Relaxed structures: amorphous H42B23N23C12 at 2.002 g/cm³

A learned potential made each cell by melting and quenching, and DFT then relaxed it at 0 K.

A cell of the glass, at a fixed density (B33C17H60N33), relaxed in r2SCAN+rVV10:
143
Lattice="9.6506 0 0 0 9.6506 0 0 0 9.6506" pbc="T T T"
H 1.588 4.543 0.029
C 8.659 2.66 0.145
H 7.289 5.857 0.273
N 3.89 9.257 0.339
H 6.473 3.116 0.422
H 9.503 3.292 0.417
B 4.188 7.785 0.439
C 9.29 8.379 0.359
H 1.391 1.293 0.464
N 4.136 2.186 0.669
H 0.135 5.868 0.672
B 7.931 7.793 0.819
N 4.455 4.758 1.007
H 6.694 0.889 1.099
H 2.34 6.329 1.091
B 4.197 0.818 1.162
B 7.512 2.809 1.207
B 0.79 8.939 1.263
C 1.132 0.786 1.392
H 8.313 4.756 1.431
B 4.526 3.32 1.45
N 5.022 7.16 1.494
H 1.901 3.128 1.74
C 0.407 5.835 1.723
H 0.266 1.323 1.797
N 6.895 1.546 1.871
C 7.691 4.122 2.046
H 0.462 4.787 1.991
B 4.679 5.812 1.97
C 1.72 6.513 1.955
N 7.295 8.176 2.028
H 1.956 0.924 2.088
H 6.757 4.666 2.174
C 1.619 7.988 2.202
B 5.872 8.079 2.222
H 2.622 8.412 2.235
H 9.256 6.292 2.304
C 4.628 0.699 2.664
N 5.085 3.104 2.768
C 2.02 3.224 2.815
H 2.239 6.047 2.786
H 4.078 8.469 2.803
B 8.142 9.144 2.793
C 7.602 0.889 2.944
B 5.745 1.759 2.949
H 2.509 4.167 3.028
N 4.945 8.95 3.042
H 2.642 2.423 3.19
H 8.954 2.893 3.25
H 3.76 0.951 3.284
H 1.048 3.166 3.288
C 8.345 3.792 3.351
N 4.488 5.466 3.361
N 9.414 9.058 3.415
H 6.862 5.665 3.543
C 0.988 8.45 3.478
B 4.991 4.123 3.701
H 9.485 0.355 3.826
H 8.947 4.576 3.791
H 8.935 6.4 3.935
H 1.207 5.147 4.032
N 6.904 1.332 4.061
H 7.574 3.515 4.056
B 3.87 6.227 4.417
H 6.263 7.01 4.432
C 6.881 6.123 4.521
N 1.789 8.998 4.46
B 4.88 8.723 4.567
C 8.285 6.61 4.774
N 3.976 7.538 4.818
H 8.308 7.689 4.849
H 4.017 9.645 4.899
N 5.481 3.986 5.04
C 1.434 5.568 4.997
H 1.194 6.628 5.015
B 7.101 0.295 5.131
H 1.252 9.584 5.093
B 3.029 8.637 5.162
H 2.023 2.906 5.309
H 3.112 4.407 5.31
N 2.874 5.404 5.309
N 6.135 8.909 5.311
H 3.001 1.483 5.388
H 5.037 1.781 5.406
H 0.377 2.867 5.415
B 6.153 5.175 5.539
B 5.747 2.694 5.623
H 8.726 6.165 5.653
N 9.193 2.419 5.754
H 0.848 5.055 5.755
N 8.333 0.107 5.949
C 2.637 2.311 5.991
H 8.225 4.412 5.999
B 8.101 3.227 6.074
H 3.528 2.887 6.234
B 9.351 1.067 6.261
H 2.934 5.737 6.287
H 2.938 8.961 6.293
N 6.869 2.639 6.542
B 8.565 8.475 6.614
B 6.178 8.498 6.711
H 0.68 3.645 7
C 5.888 5.455 7.049
N 0.227 7.974 6.977
H 4.336 9.285 6.962
N 0.841 0.735 7.069
N 7.401 7.86 7.202
B 1.901 1.828 7.345
H 5.329 6.368 7.263
B 1.13 9.004 7.418
H 3.753 4.27 7.536
H 5.389 4.619 7.517
B 0.417 6.632 7.544
N 5.138 9.025 7.529
H 6.847 5.443 7.563
N 1.154 3.329 7.836
B 6.447 2.613 7.892
N 8.865 5.977 7.936
N 1.697 6.05 7.901
N 5.152 1.93 8.053
B 7.716 6.809 8.111
B 5.629 0.567 8.211
N 2.199 8.549 8.297
N 2.814 1.342 8.429
H 0.369 3.07 8.438
B 2.542 7.124 8.403
N 3.445 4.152 8.495
B 1.916 4.518 8.52
H 8.935 5.14 8.502
H 7.304 9.14 8.661
B 3.915 2.274 8.833
B 2.967 9.644 8.872
N 6.823 0.314 8.986
H 7.499 1.062 9.057
B 7.358 3.281 9.11
H 7.316 4.473 9.1
N 3.705 6.719 9.188
H 9.073 9.167 9.279
B 3.939 5.237 9.415
H 0.135 7.6 9.436
H 9.016 1.681 9.483
N 7.178 6.812 9.535
H 6.168 6.976 9.646

A cell of the glass, at a fixed density (B33C17H60N33), relaxed in r2SCAN+rVV10:
143
Lattice="9.6506 0 0 0 9.6506 0 0 0 9.6506" pbc="T T T"
C 8.186 4.537 0.024
B 6.709 0.01 0.199
H 8.732 6.891 0.239
N 1.309 7.364 0.185
C 2.423 4.327 0.332
B 0.316 6.308 0.546
H 5.299 2.708 0.622
N 3.519 8.534 0.623
C 3.188 3.103 0.737
H 8.636 1.369 0.818
B 7.935 7.66 0.841
H 1.527 0.913 0.852
H 6.947 6.988 0.944
H 4.931 4.349 1.032
H 7.919 4.772 1.058
H 2.491 5.136 1.055
B 2.341 7.807 1.075
C 4.607 3.326 1.195
B 4.378 9.44 1.381
N 5.861 9.514 1.407
H 7.371 2.344 1.487
H 2.636 2.616 1.526
H 0.584 3.177 1.506
H 4.145 5.809 1.656
N 1.328 0.682 1.815
C 8.297 1.814 1.75
H 0.404 0.303 1.934
N 0.251 5.843 1.989
N 3.736 0.781 2.144
B 9.287 2.903 2.248
N 8.503 7.866 2.21
N 2.343 7.471 2.432
N 4.514 6.263 2.478
B 6.474 0.367 2.572
N 4.822 3.015 2.613
B 8.821 6.504 2.616
B 2.405 0.519 2.696
B 0.663 4.648 2.69
H 1.559 6.883 2.71
C 7.968 0.727 2.805
H 6.709 3.873 2.762
B 4.624 1.663 2.874
H 2.936 4.793 2.939
B 3.622 7.267 3.025
B 8.644 8.969 2.987
H 2.195 3.242 3.331
N 9.23 3.791 3.311
C 5.727 3.964 3.254
C 2.047 4.319 3.321
B 5.384 5.551 3.337
N 8.038 5.882 3.595
N 5.519 0.805 3.707
H 8.095 1.214 3.77
H 5.003 9.583 3.924
H 0.848 8.86 3.971
N 2.347 0.253 4.117
B 8.328 4.577 4.098
N 3.94 7.927 4.24
N 9.49 8.741 4.243
H 0.957 1.898 4.302
H 5.878 3.629 4.272
H 1.952 4.605 4.371
N 5.846 6.355 4.498
B 7.208 6.618 4.548
H 6.88 2.003 4.691
B 3.347 9.11 4.768
C 6.129 1.269 4.948
H 3.419 2.666 4.921
H 1.755 7.277 4.942
H 9.417 9.539 4.88
B 1.693 1.285 5.019
H 3.753 5.868 4.969
H 9.495 2.469 5.058
B 4.523 6.814 5.084
B 9.346 7.508 5.155
H 6.281 8.805 5.185
N 7.761 4.249 5.364
N 0.918 6.881 5.357
H 7.776 9.649 5.473
C 6.711 0.059 5.61
H 5.377 1.751 5.559
N 2.818 2.237 5.627
N 8.016 7.184 5.607
H 5.378 4.568 5.712
H 7.033 4.879 5.661
N 8.908 2.203 5.839
N 3.894 9.583 6.002
H 2.366 3.015 6.106
H 2.155 5.378 6.06
B 7.905 3.107 6.159
H 0.418 5.012 6.174
N 1.046 0.661 6.309
C 1.172 5.8 6.269
H 3.904 4.439 6.455
N 4.443 7.174 6.613
H 6.549 0.042 6.678
B 9.427 1.185 6.692
B 3.48 1.318 6.713
C 4.963 4.54 6.712
H 3.436 7.02 6.778
H 6.737 6.156 6.854
C 7.506 6.938 6.928
B 4.482 8.693 6.918
H 0.264 8.682 7.041
B 2.161 0.406 7.245
H 1.161 6.157 7.295
N 7.084 2.883 7.363
B 5.029 5.979 7.414
H 7.031 7.808 7.386
N 4.615 1.937 7.498
B 5.377 3.255 7.583
H 8.253 6.565 7.62
N 8.539 0.801 7.797
H 0.312 2.876 7.795
H 2.482 4.247 7.818
N 9.613 8.265 7.918
H 7.347 3.634 8.009
B 7.402 1.608 8.092
H 9.547 5.268 8.231
N 2.269 8.955 8.201
N 4.778 9.174 8.24
B 5.191 0.958 8.289
H 1.808 2.178 8.412
H 2.701 5.874 8.493
B 8.654 9.172 8.481
H 3.97 4.618 8.615
C 2.914 4.82 8.641
C 0.865 2.647 8.705
H 5.485 3.579 8.729
B 1.174 8.15 8.666
C 5.385 6.307 8.879
H 6.126 7.096 8.95
B 3.524 8.891 8.913
N 6.429 1.156 9.018
H 7.412 5.014 9.073
H 0.282 1.904 9.236
C 9.573 5.058 9.301
H 4.536 6.739 9.407
B 1.015 3.975 9.483
H 5.73 5.457 9.455
H 3.214 2.404 9.552
H 8.103 3.454 9.579
N 7.841 8.873 9.616

A cell of the glass, at a fixed density (B33C17H60N33), relaxed in r2SCAN+rVV10:
143
Lattice="9.6506 0 0 0 9.6506 0 0 0 9.6506" pbc="T T T"
B 9.397 1.973 0.044
H 5.086 2.147 0.075
H 5.476 6.803 0.073
C 4.416 2.987 0.251
H 2.033 5.716 0.34
N 2.981 5.532 0.633
N 6.877 0.759 0.737
H 1.639 8.985 0.736
N 1.112 1.572 0.849
B 7.047 7.56 0.889
B 8.625 5.695 1.011
B 5.625 9.598 0.952
N 8.502 2.562 1.179
B 7.209 2.003 1.32
H 2.002 3.402 1.284
N 7.352 6.206 1.342
H 1.192 7.241 1.4
B 1.4 0.202 1.521
N 5.991 8.194 1.513
H 3.55 8.712 1.535
C 1.271 2.742 1.726
B 4.961 3.527 1.653
B 9.498 3.419 1.752
B 3.166 5.044 1.937
H 0.155 9.32 1.945
N 4.746 0.629 1.984
N 9.371 4.877 1.973
H 3.708 6.975 2.051
N 6.129 2.664 2.212
N 4.544 4.679 2.369
N 1.014 7.187 2.405
C 3.698 9.374 2.4
N 2.398 0.298 2.549
H 8.519 8.01 2.511
B 6.745 5.884 2.575
H 1.673 2.48 2.699
B 5.642 7.522 2.719
B 5.134 1.644 2.81
B 0.851 5.691 2.849
H 1.89 7.492 2.838
B 9.637 8.317 2.786
H 7.564 0.512 2.924
H 6.591 3.241 2.922
N 2.151 5.032 2.938
N 4.17 7.033 2.955
B 5.036 5.846 3.244
H 2.303 0.978 3.282
H 9.629 1.253 3.405
B 8.731 4.579 3.405
N 7.317 4.98 3.522
B 4.142 8.425 3.617
H 8.994 3.42 3.693
H 2.268 4.361 3.683
C 7.746 0.505 4.007
N 5.734 8.316 4.022
N 0.017 5.566 4.156
C 0.262 8.958 4.193
C 9.242 0.667 4.252
C 4.601 1.82 4.266
H 1.326 9.073 4.294
H 3.597 1.422 4.356
H 7.181 1.353 4.398
H 3.806 3.776 4.399
H 9.147 6.399 4.448
B 7.099 8.813 4.407
H 5.526 3.675 4.491
H 3.066 5.898 4.63
H 1.66 2.473 4.686
B 6.792 5.156 4.837
N 5.5 5.901 4.77
N 3.32 8.564 4.78
H 5.233 1.148 4.863
C 4.615 3.204 4.85
H 3.049 9.514 4.947
H 0.449 5.173 4.982
H 9.601 8.355 5.046
B 5.975 7.356 5.208
N 7.46 7.683 5.203
H 1.999 0.913 5.443
H 7.265 2.777 5.437
C 9.592 1.466 5.491
C 1.404 1.815 5.525
H 9.052 2.403 5.472
H 4.828 5.58 5.466
N 2.767 6.255 5.526
B 2.738 7.674 5.668
N 7.429 4.759 6.042
H 8.074 7.672 6.007
H 1.807 4.271 6.07
H 4.059 0.697 6.24
B 1.89 5.44 6.28
H 9.277 0.94 6.403
H 1.711 2.314 6.438
C 4.525 3.282 6.353
C 7.233 3.337 6.381
H 6.282 0.875 6.539
H 4.491 8.157 6.534
H 3.669 2.671 6.62
N 5.437 7.782 6.591
H 4.252 4.292 6.661
H 7.085 5.315 6.816
N 2.088 8.264 6.793
H 8.08 2.968 6.948
H 5.992 8.594 6.867
B 5.881 2.821 7.021
N 0.921 6.095 7.08
N 3.825 0.383 7.165
H 5.306 5.653 7.163
B 1.027 7.502 7.342
H 0.114 5.561 7.373
B 2.51 9.506 7.415
C 6.096 1.336 7.535
H 0.495 2.909 7.704
B 5.648 6.676 7.653
H 6.831 6.681 7.895
H 7.059 1.252 8.026
B 4.889 0.513 8.108
H 3.447 2.536 8.143
H 3.327 5.328 8.091
N 0.096 8.211 8.124
N 1.655 0.525 8.343
H 8.79 3.735 8.465
B 0.327 9.596 8.473
H 6.913 4.935 8.601
C 0.065 3.198 8.663
C 6.308 4.097 8.912
N 4.79 6.811 8.971
B 8.882 7.522 9.008
N 8.955 0.698 9.073
H 2.497 3.536 9.134
H 0.745 3.938 9.094
B 3.977 5.463 9.11
H 2.908 8.053 9.121
C 3.113 2.634 9.164
H 6.86 3.197 9.155
C 4.999 4.208 9.245
H 0.435 5.809 9.157
B 4.1 8.127 9.152
B 2.059 1.506 9.333
N 4.837 9.346 9.283
N 9.231 6.213 9.502
B 7.853 0.03 9.642
N 7.808 8.236 9.57

A cell of the glass, at a fixed density (B33C17H60N33), relaxed in r2SCAN+rVV10:
143
Lattice="9.6506 0 0 0 9.6506 0 0 0 9.6506" pbc="T T T"
C 0.487 1.135 0.041
H 8.659 8.535 0.044
B 8.689 5.368 0.119
H 0.503 0.047 0.173
H 6.184 7.45 0.225
B 6.038 1.226 0.284
C 2.178 3.093 0.286
B 5.927 3.642 0.424
C 1.923 1.574 0.47
C 9.593 4.26 0.684
H 5.496 5.723 0.687
H 3.827 0.065 0.85
N 2.109 7.211 0.807
N 6.105 9.467 0.894
H 1.427 6.46 0.962
B 8.075 6.628 1.018
N 8.41 8.233 0.983
B 9.125 1.713 1.1
C 5.765 2.374 1.134
H 2.352 3.545 1.26
N 5.584 4.921 1.311
H 9.315 8.26 1.454
H 1.988 1.381 1.558
B 3.316 6.971 1.584
B 4.708 9.305 1.629
C 9.432 3.222 1.664
B 7.509 9.371 1.753
N 8.179 1.053 1.95
N 4.352 7.882 1.921
H 0.75 2.982 2.135
B 4.31 4.656 2.059
H 7.571 3.892 2.202
N 3.351 5.629 2.184
H 1.811 8.187 2.24
N 7.394 6.443 2.29
H 3.291 2.914 2.35
B 6.393 5.443 2.536
H 3.519 0.933 2.64
B 5.28 2.177 2.587
H 4.974 7.447 2.599
C 8.425 3.447 2.735
N 4.511 0.757 2.841
N 4.132 3.325 2.762
H 2.579 5.423 2.848
H 0.621 9.212 2.835
H 7.221 8.876 2.862
N 1.477 8.712 3.039
H 0.868 1.292 3.065
H 9.164 5.365 3.122
B 7.885 2.011 3.16
B 7.93 7.21 3.374
H 9.052 7.603 3.364
H 3.855 3.586 3.721
C 9.05 4.431 3.682
N 6.374 2.31 3.753
H 6.397 3.35 3.812
N 5.976 5.094 3.839
H 1.085 6.17 4.108
B 4.522 0.152 4.219
B 0.64 1.53 4.205
B 0.823 4.139 4.193
B 2.151 9.067 4.181
H 8.449 0.419 4.434
N 8.724 1.402 4.378
N 1.573 5.331 4.405
H 4.522 6.614 4.638
H 6.285 7.401 4.632
N 3.525 8.861 4.57
N 1.206 2.841 4.651
N 7.278 7.169 4.69
B 6.983 5.443 4.917
H 4.531 2.672 4.975
C 8.346 4.691 5.006
B 4.909 5.478 4.981
N 1.309 0.331 5.064
H 2.114 2.768 5.088
N 5.521 0.486 5.194
H 8.417 1.836 5.248
B 6.022 1.86 5.164
N 3.703 4.684 5.426
H 0.578 9.366 5.435
H 8.151 3.726 5.472
B 2.402 5.513 5.631
B 3.716 7.864 5.618
H 9.004 5.166 5.736
B 3.89 3.352 5.756
H 0.175 6.841 5.83
B 7.942 7.814 5.826
H 1.803 0.668 5.896
N 2.585 7.013 5.946
H 6.385 3.643 6.125
N 6.057 5.425 6.054
B 5.832 9.076 6.109
N 9.302 7.636 6.176
H 0.486 2.579 6.352
N 6.402 2.631 6.361
N 4.93 8.035 6.461
N 7.277 8.945 6.451
H 3.574 1.424 6.797
C 3.381 2.492 6.93
H 2.353 7.204 6.91
C 8.063 0.243 6.993
H 7.693 1.244 6.982
N 1.583 4.914 7.018
H 7.419 6.721 7.048
H 8.722 2.698 7.137
N 0.071 2.588 7.3
H 2.362 2.628 7.26
C 6.532 6.12 7.288
B 5.192 6.864 7.329
H 1.308 5.802 7.444
B 0.066 8.252 7.411
N 9.241 0.015 7.504
H 2.41 4.675 7.561
H 2.547 9.179 7.62
H 1.532 1.02 7.665
B 6.232 2.603 7.835
H 3.981 2.783 7.796
B 0.43 4.049 7.892
H 5.923 0.539 7.967
B 0.438 1.24 8.068
B 7.117 4.934 8.12
C 8.628 4.678 8.242
H 4.342 5.063 8.213
H 3.117 6.353 8.212
C 4.169 6.141 8.268
N 6.182 1.347 8.51
N 0.683 7.545 8.474
N 6.241 3.815 8.647
H 3.747 8.45 8.591
H 8.432 3.689 8.7
C 2.799 8.966 8.662
H 0.151 6.696 8.819
H 6.973 8.605 8.808
H 5.226 8.549 8.885
H 3.977 1.295 9.032
H 4.443 6.439 9.283
B 1.825 7.94 9.254
B 3.052 0.684 9.419
H 3.118 3.253 9.4
C 1.105 4.037 9.393
H 1.646 4.994 9.386
C 6.128 8.456 9.473

A cell of the glass, at a fixed density (B32C18H60N32), relaxed in r2SCAN+rVV10:
142
Lattice="9.6125 0 0 0 9.6125 0 0 0 9.6125" pbc="T T T"
H 4.771 2.155 0.005
H 6.406 6.989 0.031
N 9.072 0.083 0.114
H 8.124 7.066 0.09
N 3.637 7.796 0.086
N 0.719 5.21 0.249
B 7.614 0.276 0.329
B 0.235 8.375 0.328
C 3.899 1.605 0.396
H 4.08 6.952 0.413
H 6.499 4.493 0.464
H 8.229 4.55 0.522
N 1.616 9.17 0.562
C 7.33 5.135 0.716
B 2.78 2.694 0.792
N 1.212 2.002 1.144
H 4.904 6.011 1.067
B 2.619 8.141 1.071
B 0.635 0.611 1.195
H 5.276 3.717 1.241
H 5.233 0.156 1.339
B 1.248 5.444 1.543
C 4.38 0.783 1.561
N 7.428 0.848 1.593
H 6.375 8.029 1.722
H 0.726 2.632 1.78
H 8.58 7.504 1.841
N 9.518 7.896 1.769
H 3.612 0.128 1.973
C 3.215 3.683 1.961
C 4.681 4.151 2.033
N 2.4 4.878 2.142
C 4.717 5.694 2.081
B 7.2 5.449 2.245
N 2.384 7.358 2.2
B 8.734 0.944 2.332
H 4.658 1.465 2.355
B 0.894 6.815 2.415
H 9.07 4.696 2.459
B 3.223 6.105 2.586
C 6.088 7.715 2.727
B 0.035 9.133 2.667
B 7.147 1.675 2.763
H 3.084 3.085 2.85
C 5.941 6.198 2.832
H 2.399 1.212 2.898
H 5.19 3.766 2.906
H 5.147 8.219 2.95
N 8.527 2.2 3.001
N 8.321 5.116 2.995
H 8.567 9.416 3.233
H 6.838 8.108 3.424
H 1.911 8.699 3.36
N 6.273 1.626 3.829
N 1.014 8.993 3.79
H 5.485 1.004 3.869
H 5.79 5.978 3.889
N 0.404 6.639 3.879
C 2.379 1.388 3.964
H 1.068 3.874 4.047
B 8.765 5.975 4.049
H 2.349 2.451 4.097
H 4.198 2.894 4.073
N 3.195 6.174 4.179
B 9.039 2.545 4.336
H 6.699 3.767 4.309
H 2.202 5.95 4.327
H 3.313 0.982 4.362
H 3.878 8.431 4.378
H 0.065 1.214 4.469
H 3.731 5.382 4.5
B 1.16 0.656 4.567
H 4.919 4.388 4.569
N 0.42 3.491 4.73
B 0.678 7.806 4.723
B 6.564 2.69 4.846
C 4.366 3.526 4.926
B 3.601 7.43 4.984
H 6.96 5.754 5.105
N 7.825 6.272 5.128
H 3.412 3.844 5.314
N 7.995 2.513 5.497
N 9.141 8.213 5.642
H 4.803 0.739 5.698
H 2.718 2.375 5.697
N 2.041 7.746 5.68
H 8.161 3.486 5.766
H 0.229 5.861 5.779
B 7.87 7.531 5.787
C 5.334 2.845 5.868
N 4.704 6.923 5.932
N 1.133 0.409 6.106
B 0.88 3.342 6.161
B 9.341 9.433 6.253
C 4.912 1.49 6.484
N 2.231 2.704 6.507
B 1.993 8.914 6.538
N 0.752 5.85 6.641
N 6.84 8.155 6.618
B 1.854 6.686 6.683
B 8.019 1.837 6.83
H 0.161 2.365 6.771
C 5.578 3.805 6.926
H 7.532 4.557 6.92
B 4.099 6.033 6.899
C 5.453 7.76 6.881
N 8.344 0.454 7.035
B 1.307 1.654 6.96
H 3.986 1.548 7.051
H 3.556 4.064 7.091
H 4.895 8.686 7.059
H 5.677 1.151 7.175
B 0.83 4.586 7.263
C 4.498 4.585 7.379
B 7.27 9.206 7.521
C 6.895 3.919 7.568
N 2.935 6.482 7.633
N 7.471 2.635 7.834
H 5.465 7.249 7.863
N 2.492 8.883 7.851
H 2.66 3.075 8.275
N 1.259 1.295 8.377
H 7.398 6.229 8.395
B 3.087 7.693 8.397
H 6.835 4.459 8.489
B 1.893 0.147 8.811
H 9.321 0.423 8.793
H 7.391 2.34 8.795
B 1.312 4.476 8.83
C 4.574 4.818 8.863
N 6.745 9.493 8.852
H 0.252 7.596 9.033
H 9.494 2.926 9.119
N 2.216 3.381 9.142
H 5.297 5.587 9.079
H 5.782 9.264 9.085
H 3.66 0.957 9.156
B 0.953 2.413 9.294
H 4.868 3.898 9.334
H 3.613 5.115 9.254
C 7.305 6.398 9.473
H 0.003 5.852 9.569

A cell of the glass, at a fixed density (B33C17H60N33), relaxed in r2SCAN+rVV10:
143
Lattice="9.6506 0 0 0 9.6506 0 0 0 9.6506" pbc="T T T"
B 4.761 2.431 0
N 9.295 6.378 0.002
N 0.406 8.912 0.161
N 2.698 0.277 0.344
N 7.888 4.275 0.267
B 9.162 7.783 0.259
H 4.976 7.867 0.334
C 5.358 6.836 0.448
B 1.792 8.792 0.422
H 1.831 3.587 0.606
N 2.427 7.503 0.592
H 8.06 8.063 0.565
B 6.855 1.077 0.659
N 5.347 3.514 0.672
H 3.465 5.256 0.724
H 6.417 6.9 0.66
H 0.875 4.976 0.833
B 8.417 5.489 0.8
H 4.742 4.267 0.933
H 6.852 8.636 0.978
B 6.77 3.588 1.277
C 1.644 4.394 1.308
H 4.82 6.455 1.306
H 5.468 9.364 1.37
N 6.467 9.433 1.475
B 3.13 0.645 1.62
H 2.492 2.711 1.61
C 2.848 5.243 1.613
N 7.183 2.153 1.687
H 0.057 3 1.749
B 2.299 6.718 1.838
H 1.002 6.397 1.906
N 7.967 5.826 2.118
H 4.17 8.583 2.227
B 8.327 1.578 2.328
N 2.529 1.92 2.255
N 9.644 2.152 2.285
H 1.217 4.084 2.253
H 3.415 4.794 2.424
B 6.799 4.974 2.359
B 1.114 1.375 2.547
H 4.978 1.776 2.551
N 3.801 9.464 2.561
B 8.145 7.061 2.842
N 8.337 0.234 2.914
B 7.001 9.269 2.947
N 1.163 0.044 2.991
N 9.42 7.622 3.143
B 9.507 9.06 3.062
N 5.808 5.599 3.177
B 0.973 6.735 3.16
N 2.357 7.471 3.243
B 4.699 0.878 3.294
H 7.776 3.707 3.253
H 4.925 5.137 3.344
N 6.963 7.787 3.269
B 5.821 6.998 3.502
B 2.413 8.952 3.486
B 2.931 2.341 3.619
H 5.636 3.255 3.843
N 5.966 0.417 3.966
N 1.356 5.579 4.002
H 4.841 7.504 3.954
H 9.318 3.89 4.051
C 8.28 3.618 4.215
H 3.65 5.84 4.202
N 3.701 1.366 4.404
H 8.236 2.548 4.446
N 2.88 3.466 4.439
B 2.646 6.456 4.373
H 5.76 9.291 4.606
B 3.187 0.016 4.804
N 5.628 2.927 4.817
B 1.857 4.53 4.768
B 6.274 1.544 4.916
H 7.521 5.485 4.852
H 9.151 0.205 5.15
C 7.629 4.475 5.247
H 4.843 5.506 5.227
H 0.986 8.947 5.21
H 1.675 1.473 5.336
B 3.963 2.682 5.283
H 9.624 6.858 5.627
H 8.055 7.616 5.584
H 9.239 2.482 5.662
C 6.278 3.954 5.728
C 0.32 9.566 5.809
N 2.603 6.867 5.884
N 3.81 9.077 5.914
H 8.254 4.583 6.133
C 5.365 5.096 6.077
H 7.379 0.144 6.172
C 6.931 1.129 6.226
C 1.087 1.175 6.201
N 1.48 4.663 6.196
C 8.89 7.375 6.248
H 5.996 5.88 6.489
B 3.274 7.903 6.512
H 4.438 9.634 6.481
H 7.685 1.826 6.557
C 0.188 2.349 6.553
H 6.469 3.405 6.644
H 6.213 8.108 6.569
B 1.918 5.911 6.725
H 4.625 4.824 6.817
C 3.988 2.499 6.859
B 0.594 3.829 6.944
C 9.465 8.63 6.879
H 1.789 0.943 7.005
H 3.759 1.449 7.041
H 8.523 6.668 6.995
H 6.213 1.141 7.055
H 5.006 2.603 7.232
H 9.159 1.985 7.311
H 0.658 8.356 7.512
H 8.732 9.108 7.534
H 2.094 3.066 7.653
C 6.189 8.091 7.662
C 3.134 3.18 7.911
H 7.679 3.144 7.994
H 3.318 4.246 8.007
H 7.079 7.549 7.979
N 3.521 7.861 8.023
H 6.318 9.112 8.009
N 9.565 4.444 8.091
N 1.675 6.204 8.143
B 4.952 7.311 8.155
H 3.537 8.824 8.392
B 8.322 3.907 8.649
H 6.006 5.383 8.634
B 0.419 5.677 8.65
H 8.016 1.708 8.82
C 5.128 5.984 8.838
H 0.51 2.52 8.928
H 4.265 5.341 8.93
B 2.49 7.084 8.876
H 5.203 0.505 9.022
N 3.326 2.446 9.147
N 0.871 1.608 9.166
B 2.278 1.493 9.337
N 8.114 0.851 9.361
B 9.505 0.6 9.491
N 5.611 1.321 9.453
